Relaxed structures from a DFT study of AlH3(N(CH3)3) adsorbed on Ir(111) precovered with 11.6 Al per nm²

They can include metastable forms and reference structures, such as a clean host or a free molecule. Learned potentials proposed many of the starting structures, and made any amorphous part.

A slab (Al12Ir96), relaxed in rev-vdW-DF2 with the first 64 atoms held:
108
Lattice="10.9144 0 0 -5.4572 9.4522 0 0 0 27.5" pbc="T T F"
Ir 1.364 0.788 6
Ir 4.093 0.788 6
Ir 6.822 0.788 6
Ir 9.55 0.788 6
Ir 0 3.151 6
Ir 2.729 3.151 6
Ir 5.457 3.151 6
Ir 8.186 3.151 6
Ir -1.364 5.514 6
Ir 1.364 5.514 6
Ir 4.093 5.514 6
Ir 6.822 5.514 6
Ir -2.729 7.877 6
Ir 0 7.877 6
Ir 2.729 7.877 6
Ir 5.457 7.877 6
Ir 0 0 8.228
Ir 2.729 0 8.228
Ir 5.457 0 8.228
Ir 8.186 0 8.228
Ir -1.364 2.363 8.228
Ir 1.364 2.363 8.228
Ir 4.093 2.363 8.228
Ir 6.822 2.363 8.228
Ir -2.729 4.726 8.228
Ir 0 4.726 8.228
Ir 2.729 4.726 8.228
Ir 5.457 4.726 8.228
Ir -4.093 7.089 8.228
Ir -1.364 7.089 8.228
Ir 1.364 7.089 8.228
Ir 4.093 7.089 8.228
Ir 0 1.575 10.456
Ir 2.729 1.575 10.456
Ir 5.457 1.575 10.456
Ir 8.186 1.575 10.456
Ir -1.364 3.938 10.456
Ir 1.364 3.938 10.456
Ir 4.093 3.938 10.456
Ir 6.822 3.938 10.456
Ir -2.729 6.301 10.456
Ir 0 6.301 10.456
Ir 2.729 6.301 10.456
Ir 5.457 6.301 10.456
Ir -4.093 8.665 10.456
Ir -1.364 8.665 10.456
Ir 1.364 8.665 10.456
Ir 4.093 8.665 10.456
Ir 1.364 0.788 12.684
Ir 4.093 0.788 12.684
Ir 6.822 0.788 12.684
Ir 9.55 0.788 12.684
Ir 0 3.151 12.684
Ir 2.729 3.151 12.684
Ir 5.457 3.151 12.684
Ir 8.186 3.151 12.684
Ir -1.364 5.514 12.684
Ir 1.364 5.514 12.684
Ir 4.093 5.514 12.684
Ir 6.822 5.514 12.684
Ir -2.729 7.877 12.684
Ir 0 7.877 12.684
Ir 2.729 7.877 12.684
Ir 5.457 7.877 12.684
Ir 8.185 0.005 14.876
Ir 1.37 2.365 14.898
Ir 4.092 2.365 14.896
Ir 6.825 2.358 14.884
Ir 9.549 2.359 14.881
Ir -2.726 4.731 14.894
Ir 0.001 4.727 14.895
Ir 2.73 4.724 14.911
Ir 5.461 4.726 14.896
Ir -4.094 7.091 14.9
Ir -1.362 7.09 14.898
Ir 1.366 7.086 14.899
Ir 4.094 7.085 14.903
Ir -2.729 9.449 14.881
Ir -0.003 9.446 14.899
Ir 5.46 9.446 14.904
Ir 2.741 1.543 17.112
Ir 8.195 1.568 17.074
Ir -1.363 3.898 17.135
Ir 6.852 3.894 17.133
Ir -4.069 8.676 17.141
Ir -1.374 8.676 17.138
Ir 1.399 8.682 17.144
Ir 4.072 8.688 17.145
Ir -0.019 1.574 17.156
Ir 5.498 1.569 17.155
Ir 1.364 3.916 17.199
Ir 4.122 3.915 17.203
Ir -2.719 6.301 17.178
Ir 0.002 6.298 17.158
Ir 2.738 6.301 17.181
Ir 5.473 6.297 17.163
Al 5.567 0.041 19.168
Al 10.826 0.042 19.166
Al 1.401 2.205 19.195
Al 4.08 2.202 19.198
Al 8.201 4.547 19.185
Al -0.063 4.673 19.209
Al 5.551 4.671 19.207
Al -4.049 7.193 19.206
Al -1.384 7.189 19.202
Al 1.37 7.15 19.206
Al 4.11 7.151 19.203
Al 2.742 4.689 19.254

A slab (Al12Ir96), relaxed in rev-vdW-DF2 with the first 64 atoms held:
108
Lattice="10.9144 0 0 -5.4572 9.4522 0 0 0 27.5" pbc="T T F"
Ir 1.364 0.788 6
Ir 4.093 0.788 6
Ir 6.822 0.788 6
Ir 9.55 0.788 6
Ir 0 3.151 6
Ir 2.729 3.151 6
Ir 5.457 3.151 6
Ir 8.186 3.151 6
Ir -1.364 5.514 6
Ir 1.364 5.514 6
Ir 4.093 5.514 6
Ir 6.822 5.514 6
Ir -2.729 7.877 6
Ir 0 7.877 6
Ir 2.729 7.877 6
Ir 5.457 7.877 6
Ir 0 0 8.228
Ir 2.729 0 8.228
Ir 5.457 0 8.228
Ir 8.186 0 8.228
Ir -1.364 2.363 8.228
Ir 1.364 2.363 8.228
Ir 4.093 2.363 8.228
Ir 6.822 2.363 8.228
Ir -2.729 4.726 8.228
Ir 0 4.726 8.228
Ir 2.729 4.726 8.228
Ir 5.457 4.726 8.228
Ir -4.093 7.089 8.228
Ir -1.364 7.089 8.228
Ir 1.364 7.089 8.228
Ir 4.093 7.089 8.228
Ir 0 1.575 10.456
Ir 2.729 1.575 10.456
Ir 5.457 1.575 10.456
Ir 8.186 1.575 10.456
Ir -1.364 3.938 10.456
Ir 1.364 3.938 10.456
Ir 4.093 3.938 10.456
Ir 6.822 3.938 10.456
Ir -2.729 6.301 10.456
Ir 0 6.301 10.456
Ir 2.729 6.301 10.456
Ir 5.457 6.301 10.456
Ir -4.093 8.665 10.456
Ir -1.364 8.665 10.456
Ir 1.364 8.665 10.456
Ir 4.093 8.665 10.456
Ir 1.364 0.788 12.684
Ir 4.093 0.788 12.684
Ir 6.822 0.788 12.684
Ir 9.55 0.788 12.684
Ir 0 3.151 12.684
Ir 2.729 3.151 12.684
Ir 5.457 3.151 12.684
Ir 8.186 3.151 12.684
Ir -1.364 5.514 12.684
Ir 1.364 5.514 12.684
Ir 4.093 5.514 12.684
Ir 6.822 5.514 12.684
Ir -2.729 7.877 12.684
Ir 0 7.877 12.684
Ir 2.729 7.877 12.684
Ir 5.457 7.877 12.684
Ir 5.451 0.004 14.893
Ir -1.357 2.359 14.893
Ir 1.367 2.361 14.883
Ir 4.097 2.361 14.902
Ir 6.815 2.367 14.892
Ir 0.007 4.722 14.893
Ir 2.731 4.725 14.883
Ir 5.461 4.724 14.902
Ir 8.18 4.73 14.892
Ir -4.089 7.087 14.902
Ir -1.371 7.093 14.892
Ir 1.371 7.085 14.893
Ir 4.095 7.088 14.883
Ir 2.736 9.448 14.894
Ir -5.455 9.451 14.882
Ir -2.725 9.45 14.902
Ir 2.712 1.585 17.138
Ir 8.207 1.563 17.105
Ir -1.343 3.926 17.105
Ir 4.077 3.948 17.139
Ir 0.021 6.289 17.105
Ir 5.441 6.311 17.139
Ir -4.109 8.674 17.139
Ir 1.386 8.652 17.105
Ir 0.01 1.569 17.169
Ir 5.474 1.566 17.19
Ir 1.375 3.932 17.168
Ir 6.838 3.929 17.19
Ir -2.712 6.292 17.19
Ir 2.739 6.295 17.167
Ir -1.347 8.655 17.19
Ir 4.103 8.658 17.168
Al 2.607 0.07 19.185
Al 9.521 0.805 19.189
Al 6.973 2.275 19.195
Al 3.971 2.433 19.185
Al -0.03 3.168 19.189
Al -2.577 4.639 19.195
Al 5.337 4.796 19.184
Al 1.335 5.53 19.189
Al -1.212 7.002 19.195
Al 6.701 7.159 19.184
Al 2.7 7.893 19.189
Al 0.152 9.364 19.195

A slab (Al12Ir96), relaxed in rev-vdW-DF2 with the first 64 atoms held:
108
Lattice="10.9144 0 0 -5.4572 9.4522 0 0 0 27.5" pbc="T T F"
Ir 1.364 0.788 6
Ir 4.093 0.788 6
Ir 6.822 0.788 6
Ir 9.55 0.788 6
Ir 0 3.151 6
Ir 2.729 3.151 6
Ir 5.457 3.151 6
Ir 8.186 3.151 6
Ir -1.364 5.514 6
Ir 1.364 5.514 6
Ir 4.093 5.514 6
Ir 6.822 5.514 6
Ir -2.729 7.877 6
Ir 0 7.877 6
Ir 2.729 7.877 6
Ir 5.457 7.877 6
Ir 0 0 8.228
Ir 2.729 0 8.228
Ir 5.457 0 8.228
Ir 8.186 0 8.228
Ir -1.364 2.363 8.228
Ir 1.364 2.363 8.228
Ir 4.093 2.363 8.228
Ir 6.822 2.363 8.228
Ir -2.729 4.726 8.228
Ir 0 4.726 8.228
Ir 2.729 4.726 8.228
Ir 5.457 4.726 8.228
Ir -4.093 7.089 8.228
Ir -1.364 7.089 8.228
Ir 1.364 7.089 8.228
Ir 4.093 7.089 8.228
Ir 0 1.575 10.456
Ir 2.729 1.575 10.456
Ir 5.457 1.575 10.456
Ir 8.186 1.575 10.456
Ir -1.364 3.938 10.456
Ir 1.364 3.938 10.456
Ir 4.093 3.938 10.456
Ir 6.822 3.938 10.456
Ir -2.729 6.301 10.456
Ir 0 6.301 10.456
Ir 2.729 6.301 10.456
Ir 5.457 6.301 10.456
Ir -4.093 8.665 10.456
Ir -1.364 8.665 10.456
Ir 1.364 8.665 10.456
Ir 4.093 8.665 10.456
Ir 1.364 0.788 12.684
Ir 4.093 0.788 12.684
Ir 6.822 0.788 12.684
Ir 9.55 0.788 12.684
Ir 0 3.151 12.684
Ir 2.729 3.151 12.684
Ir 5.457 3.151 12.684
Ir 8.186 3.151 12.684
Ir -1.364 5.514 12.684
Ir 1.364 5.514 12.684
Ir 4.093 5.514 12.684
Ir 6.822 5.514 12.684
Ir -2.729 7.877 12.684
Ir 0 7.877 12.684
Ir 2.729 7.877 12.684
Ir 5.457 7.877 12.684
Ir 2.725 0.001 14.895
Ir 5.465 0.003 14.883
Ir -1.361 2.366 14.889
Ir 1.363 2.361 14.904
Ir 4.096 2.367 14.881
Ir 6.818 2.364 14.892
Ir -2.726 4.723 14.895
Ir 0.001 4.723 14.9
Ir 2.732 4.725 14.905
Ir 5.455 4.727 14.9
Ir -4.091 7.087 14.901
Ir -1.366 7.085 14.893
Ir 1.364 7.092 14.876
Ir 4.096 7.089 14.903
Ir -5.454 9.45 14.903
Ir 2.723 9.45 14.874
Ir 8.187 1.538 17.12
Ir 2.774 1.571 17.132
Ir 5.452 1.551 17.134
Ir 4.11 3.91 17.131
Ir 0.035 6.323 17.132
Ir 2.708 6.329 17.143
Ir -1.31 8.674 17.131
Ir 1.375 8.665 17.077
Ir 4.066 8.676 17.132
Ir 0.002 1.562 17.19
Ir -1.358 3.934 17.165
Ir 1.389 3.937 17.221
Ir 6.829 3.918 17.159
Ir -2.712 6.297 17.169
Ir 5.462 6.294 17.175
Ir -4.073 8.657 17.173
Al 2.946 0.08 19.184
Al 6.754 2.054 19.16
Al 1.467 2.307 19.217
Al 9.459 2.284 19.202
Al 5.449 4.594 19.203
Al 8.163 4.704 19.228
Al 0.015 4.81 19.212
Al 2.81 4.777 19.186
Al -4.077 7.069 19.224
Al -1.188 7.202 19.18
Al 3.955 7.184 19.162
Al 5.425 9.394 19.209

A slab (Al12Ir96), relaxed in rev-vdW-DF2 with the first 64 atoms held:
108
Lattice="10.9144 0 0 -5.4572 9.4522 0 0 0 27.5" pbc="T T F"
Ir 1.364 0.788 6
Ir 4.093 0.788 6
Ir 6.822 0.788 6
Ir 9.55 0.788 6
Ir 0 3.151 6
Ir 2.729 3.151 6
Ir 5.457 3.151 6
Ir 8.186 3.151 6
Ir -1.364 5.514 6
Ir 1.364 5.514 6
Ir 4.093 5.514 6
Ir 6.822 5.514 6
Ir -2.729 7.877 6
Ir 0 7.877 6
Ir 2.729 7.877 6
Ir 5.457 7.877 6
Ir 0 0 8.228
Ir 2.729 0 8.228
Ir 5.457 0 8.228
Ir 8.186 0 8.228
Ir -1.364 2.363 8.228
Ir 1.364 2.363 8.228
Ir 4.093 2.363 8.228
Ir 6.822 2.363 8.228
Ir -2.729 4.726 8.228
Ir 0 4.726 8.228
Ir 2.729 4.726 8.228
Ir 5.457 4.726 8.228
Ir -4.093 7.089 8.228
Ir -1.364 7.089 8.228
Ir 1.364 7.089 8.228
Ir 4.093 7.089 8.228
Ir 0 1.575 10.456
Ir 2.729 1.575 10.456
Ir 5.457 1.575 10.456
Ir 8.186 1.575 10.456
Ir -1.364 3.938 10.456
Ir 1.364 3.938 10.456
Ir 4.093 3.938 10.456
Ir 6.822 3.938 10.456
Ir -2.729 6.301 10.456
Ir 0 6.301 10.456
Ir 2.729 6.301 10.456
Ir 5.457 6.301 10.456
Ir -4.093 8.665 10.456
Ir -1.364 8.665 10.456
Ir 1.364 8.665 10.456
Ir 4.093 8.665 10.456
Ir 1.364 0.788 12.684
Ir 4.093 0.788 12.684
Ir 6.822 0.788 12.684
Ir 9.55 0.788 12.684
Ir 0 3.151 12.684
Ir 2.729 3.151 12.684
Ir 5.457 3.151 12.684
Ir 8.186 3.151 12.684
Ir -1.364 5.514 12.684
Ir 1.364 5.514 12.684
Ir 4.093 5.514 12.684
Ir 6.822 5.514 12.684
Ir -2.729 7.877 12.684
Ir 0 7.877 12.684
Ir 2.729 7.877 12.684
Ir 5.457 7.877 12.684
Ir 2.736 0.004 14.895
Ir -1.362 2.359 14.884
Ir 1.372 2.367 14.895
Ir 4.088 2.361 14.883
Ir 6.816 2.36 14.914
Ir -2.726 4.722 14.884
Ir 0.008 4.73 14.895
Ir 2.723 4.724 14.883
Ir 5.452 4.723 14.914
Ir -4.09 7.085 14.884
Ir -1.357 7.093 14.895
Ir 1.359 7.087 14.883
Ir 4.088 7.086 14.914
Ir -5.455 9.448 14.884
Ir -0.005 9.45 14.883
Ir 2.724 9.449 14.914
Ir 0.007 1.562 17.094
Ir 5.456 1.561 17.13
Ir -1.357 3.926 17.094
Ir 4.091 3.925 17.13
Ir -2.721 6.289 17.094
Ir 2.727 6.288 17.13
Ir -4.086 8.652 17.094
Ir 1.363 8.651 17.13
Ir 2.752 1.57 17.186
Ir 8.205 1.572 17.211
Ir 1.387 3.933 17.186
Ir 6.841 3.935 17.211
Ir 0.023 6.296 17.186
Ir 5.477 6.298 17.211
Ir -1.341 8.659 17.186
Ir 4.112 8.661 17.211
Al 6.679 0.704 19.201
Al 9.707 0.878 19.224
Al 1.328 2.321 19.17
Al 5.314 3.067 19.201
Al 8.342 3.241 19.224
Al -0.036 4.684 19.17
Al 3.95 5.43 19.201
Al 6.978 5.604 19.224
Al -1.401 7.048 19.169
Al 2.586 7.793 19.201
Al 5.614 7.967 19.224
Al -2.765 9.411 19.17

A slab (Al13C3H12Ir96N), relaxed in rev-vdW-DF2 with the first 64 atoms held:
125
Lattice="10.9144 0 0 -5.4572 9.4522 0 0 0 32.5" pbc="T T F"
Ir 1.364 0.788 6
Ir 4.093 0.788 6
Ir 6.822 0.788 6
Ir 9.55 0.788 6
Ir 0 3.151 6
Ir 2.729 3.151 6
Ir 5.457 3.151 6
Ir 8.186 3.151 6
Ir -1.364 5.514 6
Ir 1.364 5.514 6
Ir 4.093 5.514 6
Ir 6.822 5.514 6
Ir -2.729 7.877 6
Ir 0 7.877 6
Ir 2.729 7.877 6
Ir 5.457 7.877 6
Ir 0 0 8.228
Ir 2.729 0 8.228
Ir 5.457 0 8.228
Ir 8.186 0 8.228
Ir -1.364 2.363 8.228
Ir 1.364 2.363 8.228
Ir 4.093 2.363 8.228
Ir 6.822 2.363 8.228
Ir -2.729 4.726 8.228
Ir 0 4.726 8.228
Ir 2.729 4.726 8.228
Ir 5.457 4.726 8.228
Ir -4.093 7.089 8.228
Ir -1.364 7.089 8.228
Ir 1.364 7.089 8.228
Ir 4.093 7.089 8.228
Ir 0 1.575 10.456
Ir 2.729 1.575 10.456
Ir 5.457 1.575 10.456
Ir 8.186 1.575 10.456
Ir -1.364 3.938 10.456
Ir 1.364 3.938 10.456
Ir 4.093 3.938 10.456
Ir 6.822 3.938 10.456
Ir -2.729 6.301 10.456
Ir 0 6.301 10.456
Ir 2.729 6.301 10.456
Ir 5.457 6.301 10.456
Ir -4.093 8.665 10.456
Ir -1.364 8.665 10.456
Ir 1.364 8.665 10.456
Ir 4.093 8.665 10.456
Ir 1.364 0.788 12.684
Ir 4.093 0.788 12.684
Ir 6.822 0.788 12.684
Ir 9.55 0.788 12.684
Ir 0 3.151 12.684
Ir 2.729 3.151 12.684
Ir 5.457 3.151 12.684
Ir 8.186 3.151 12.684
Ir -1.364 5.514 12.684
Ir 1.364 5.514 12.684
Ir 4.093 5.514 12.684
Ir 6.822 5.514 12.684
Ir -2.729 7.877 12.684
Ir 0 7.877 12.684
Ir 2.729 7.877 12.684
Ir 5.457 7.877 12.684
Ir -1.351 2.362 14.879
Ir 1.373 2.375 14.899
Ir 4.099 2.376 14.906
Ir 6.815 2.368 14.89
Ir 0.009 4.721 14.892
Ir 2.739 4.718 14.937
Ir 5.46 4.726 14.915
Ir 8.178 4.728 14.892
Ir -1.371 7.096 14.885
Ir 1.366 7.079 14.884
Ir 4.096 7.073 14.889
Ir 6.819 7.08 14.904
Ir -2.728 9.45 14.879
Ir 0.007 9.449 14.917
Ir 2.728 9.446 14.881
Ir 5.459 9.441 14.879
Ir 8.216 1.549 17.096
Ir -0.007 1.567 17.131
Ir 2.728 1.576 17.09
Ir -1.341 3.925 17.084
Ir -0.012 6.306 17.083
Ir 2.709 6.305 17.145
Ir 1.39 8.649 17.128
Ir -4.091 8.692 17.117
Ir 4.102 8.68 17.113
Ir 5.477 1.574 17.157
Ir 4.094 3.921 17.246
Ir 6.865 3.908 17.202
Ir -2.704 6.299 17.166
Ir 5.457 6.319 17.221
Ir -1.356 8.685 17.199
Ir 1.358 3.935 17.427
Al 5.521 4.681 19.142
Al 1.225 5.826 19.126
Al 2.591 0.164 19.184
Al 9.464 0.658 19.174
Al 7.02 2.182 19.187
Al 2.843 2.921 19.186
Al -0.215 3.061 19.21
Al -2.524 4.661 19.205
Al -1.25 7.1 19.202
Al -4.076 7.208 19.19
Al 3.923 7.271 19.154
Al 0.146 9.407 19.177
H 2.952 3.679 20.77
H 5.081 4.627 20.794
Al 3.417 5.375 20.821
H 1.579 5.55 20.769
H 2.918 7.78 22.492
H 5.197 6.911 22.623
N 3.435 5.751 22.829
H 1.532 6.696 22.796
H 5.473 5.203 23.064
C 2.563 6.929 23.09
C 4.829 6.075 23.236
H 1.916 4.339 23.26
H 3.584 3.71 23.378
C 2.938 4.574 23.585
H 2.597 7.186 24.162
H 4.851 6.354 24.302
H 2.943 4.789 24.667

A slab (Al13C3H12Ir96N), relaxed in rev-vdW-DF2 with the first 64 atoms held:
125
Lattice="10.9144 0 0 -5.4572 9.4522 0 0 0 32.5" pbc="T T F"
Ir 1.364 0.788 6
Ir 4.093 0.788 6
Ir 6.822 0.788 6
Ir 9.55 0.788 6
Ir 0 3.151 6
Ir 2.729 3.151 6
Ir 5.457 3.151 6
Ir 8.186 3.151 6
Ir -1.364 5.514 6
Ir 1.364 5.514 6
Ir 4.093 5.514 6
Ir 6.822 5.514 6
Ir -2.729 7.877 6
Ir 0 7.877 6
Ir 2.729 7.877 6
Ir 5.457 7.877 6
Ir 0 0 8.228
Ir 2.729 0 8.228
Ir 5.457 0 8.228
Ir 8.186 0 8.228
Ir -1.364 2.363 8.228
Ir 1.364 2.363 8.228
Ir 4.093 2.363 8.228
Ir 6.822 2.363 8.228
Ir -2.729 4.726 8.228
Ir 0 4.726 8.228
Ir 2.729 4.726 8.228
Ir 5.457 4.726 8.228
Ir -4.093 7.089 8.228
Ir -1.364 7.089 8.228
Ir 1.364 7.089 8.228
Ir 4.093 7.089 8.228
Ir 0 1.575 10.456
Ir 2.729 1.575 10.456
Ir 5.457 1.575 10.456
Ir 8.186 1.575 10.456
Ir -1.364 3.938 10.456
Ir 1.364 3.938 10.456
Ir 4.093 3.938 10.456
Ir 6.822 3.938 10.456
Ir -2.729 6.301 10.456
Ir 0 6.301 10.456
Ir 2.729 6.301 10.456
Ir 5.457 6.301 10.456
Ir -4.093 8.665 10.456
Ir -1.364 8.665 10.456
Ir 1.364 8.665 10.456
Ir 4.093 8.665 10.456
Ir 1.364 0.788 12.684
Ir 4.093 0.788 12.684
Ir 6.822 0.788 12.684
Ir 9.55 0.788 12.684
Ir 0 3.151 12.684
Ir 2.729 3.151 12.684
Ir 5.457 3.151 12.684
Ir 8.186 3.151 12.684
Ir -1.364 5.514 12.684
Ir 1.364 5.514 12.684
Ir 4.093 5.514 12.684
Ir 6.822 5.514 12.684
Ir -2.729 7.877 12.684
Ir 0 7.877 12.684
Ir 2.729 7.877 12.684
Ir 5.457 7.877 12.684
Ir 0.011 0.004 14.879
Ir 2.736 0.007 14.903
Ir 5.452 0.006 14.892
Ir -1.359 2.367 14.881
Ir 1.38 2.368 14.889
Ir 4.095 2.361 14.915
Ir 6.814 2.366 14.89
Ir -2.723 4.722 14.917
Ir 0.01 4.73 14.884
Ir 2.741 4.721 14.937
Ir 5.449 4.714 14.906
Ir -4.091 7.09 14.879
Ir -1.374 7.092 14.885
Ir 1.373 7.084 14.892
Ir 4.087 7.076 14.899
Ir 2.736 9.441 14.879
Ir -0.009 1.56 17.113
Ir 8.224 1.562 17.096
Ir -1.338 3.924 17.128
Ir 1.351 3.954 17.144
Ir -0.01 6.309 17.083
Ir 5.456 6.301 17.09
Ir -4.116 8.649 17.117
Ir 1.388 8.651 17.084
Ir 4.096 8.675 17.131
Ir 2.713 1.567 17.221
Ir 5.505 1.552 17.202
Ir 4.109 3.946 17.247
Ir 6.832 3.922 17.157
Ir -2.743 6.284 17.199
Ir -1.351 8.644 17.166
Ir 2.728 6.308 17.428
Al 4.163 2.33 19.142
Al 1.024 5.478 19.126
Al 9.619 0.927 19.174
Al 7.077 2.282 19.187
Al 1.121 2.42 19.154
Al -2.617 4.622 19.177
Al 4.349 5.53 19.186
Al -1.317 6.985 19.203
Al 6.61 7.126 19.184
Al 2.699 8.107 19.211
Al 0.159 9.308 19.205
Al -2.823 9.378 19.19
H 3.99 2.738 20.795
Al 2.511 3.805 20.821
H 3.746 5.056 20.771
H 1.441 5.309 20.769
H 0.156 3.089 22.482
H 1.994 1.486 22.588
N 2.189 3.583 22.826
H 0.459 4.817 22.82
H 3.632 2.038 23.031
C 0.739 3.792 23.094
C 2.561 2.194 23.209
H 2.72 5.58 23.29
H 4.061 4.403 23.383
C 2.996 4.562 23.596
H 0.531 3.619 24.163
H 2.33 2.026 24.274
H 2.812 4.438 24.677

A slab (Al13C3H12Ir96N), relaxed in rev-vdW-DF2 with the first 64 atoms held:
125
Lattice="10.9144 0 0 -5.4572 9.4522 0 0 0 32.5" pbc="T T F"
Ir 1.364 0.788 6
Ir 4.093 0.788 6
Ir 6.822 0.788 6
Ir 9.55 0.788 6
Ir 0 3.151 6
Ir 2.729 3.151 6
Ir 5.457 3.151 6
Ir 8.186 3.151 6
Ir -1.364 5.514 6
Ir 1.364 5.514 6
Ir 4.093 5.514 6
Ir 6.822 5.514 6
Ir -2.729 7.877 6
Ir 0 7.877 6
Ir 2.729 7.877 6
Ir 5.457 7.877 6
Ir 0 0 8.228
Ir 2.729 0 8.228
Ir 5.457 0 8.228
Ir 8.186 0 8.228
Ir -1.364 2.363 8.228
Ir 1.364 2.363 8.228
Ir 4.093 2.363 8.228
Ir 6.822 2.363 8.228
Ir -2.729 4.726 8.228
Ir 0 4.726 8.228
Ir 2.729 4.726 8.228
Ir 5.457 4.726 8.228
Ir -4.093 7.089 8.228
Ir -1.364 7.089 8.228
Ir 1.364 7.089 8.228
Ir 4.093 7.089 8.228
Ir 0 1.575 10.456
Ir 2.729 1.575 10.456
Ir 5.457 1.575 10.456
Ir 8.186 1.575 10.456
Ir -1.364 3.938 10.456
Ir 1.364 3.938 10.456
Ir 4.093 3.938 10.456
Ir 6.822 3.938 10.456
Ir -2.729 6.301 10.456
Ir 0 6.301 10.456
Ir 2.729 6.301 10.456
Ir 5.457 6.301 10.456
Ir -4.093 8.665 10.456
Ir -1.364 8.665 10.456
Ir 1.364 8.665 10.456
Ir 4.093 8.665 10.456
Ir 1.364 0.788 12.684
Ir 4.093 0.788 12.684
Ir 6.822 0.788 12.684
Ir 9.55 0.788 12.684
Ir 0 3.151 12.684
Ir 2.729 3.151 12.684
Ir 5.457 3.151 12.684
Ir 8.186 3.151 12.684
Ir -1.364 5.514 12.684
Ir 1.364 5.514 12.684
Ir 4.093 5.514 12.684
Ir 6.822 5.514 12.684
Ir -2.729 7.877 12.684
Ir 0 7.877 12.684
Ir 2.729 7.877 12.684
Ir 5.457 7.877 12.684
Ir 2.731 -0.001 14.896
Ir 5.453 0.001 14.897
Ir 1.363 2.347 14.911
Ir 9.553 2.349 14.894
Ir 4.099 2.364 14.887
Ir 6.82 2.364 14.889
Ir 0.008 4.714 14.883
Ir 2.726 4.734 14.887
Ir 5.465 4.726 14.884
Ir 8.176 4.733 14.885
Ir -1.369 7.095 14.891
Ir 1.38 7.093 14.9
Ir 4.096 7.103 14.91
Ir 6.816 7.09 14.894
Ir 2.748 9.448 14.887
Ir 5.45 9.444 14.938
Ir 8.213 1.547 17.083
Ir 2.751 1.581 17.143
Ir -1.346 3.929 17.077
Ir 1.374 3.939 17.137
Ir 4.084 3.954 17.098
Ir 0.026 6.279 17.099
Ir 5.446 6.299 17.108
Ir -4.073 8.668 17.127
Ir 1.407 8.662 17.103
Ir 5.484 1.559 17.177
Ir 6.849 3.919 17.179
Ir -2.706 6.299 17.199
Ir 2.744 6.295 17.177
Ir -1.341 8.653 17.155
Ir 0.019 1.574 17.354
Ir 4.134 8.621 17.661
Al 1.615 0.675 19.141
Al 3.989 2.456 19.134
Al 5.305 4.798 19.144
Al 6.715 7.165 19.128
Al 6.898 2.306 19.197
Al -0.105 3.33 19.206
Al -2.6 4.655 19.186
Al 1.365 5.434 19.183
Al -1.186 7.027 19.172
Al 2.379 7.804 19.235
Al 0.055 9.383 19.18
Al 9.325 1.085 19.27
Al 4.806 8.227 20.425
H 1.572 0.808 20.741
H 9.859 0.437 20.795
H 3.198 7.683 20.766
H 5.529 5.879 22.25
H -3.762 7.683 22.355
H 3.798 6.218 22.534
N 5.06 7.922 22.549
H -4.292 9.339 22.747
C 4.821 6.487 22.83
C -4.472 8.276 22.949
H 3.071 8.5 22.981
H 9.738 0.356 23.11
C 4.091 8.745 23.307
H 4.957 6.284 23.907
H -4.324 8.066 24.022
H 4.186 8.548 24.389
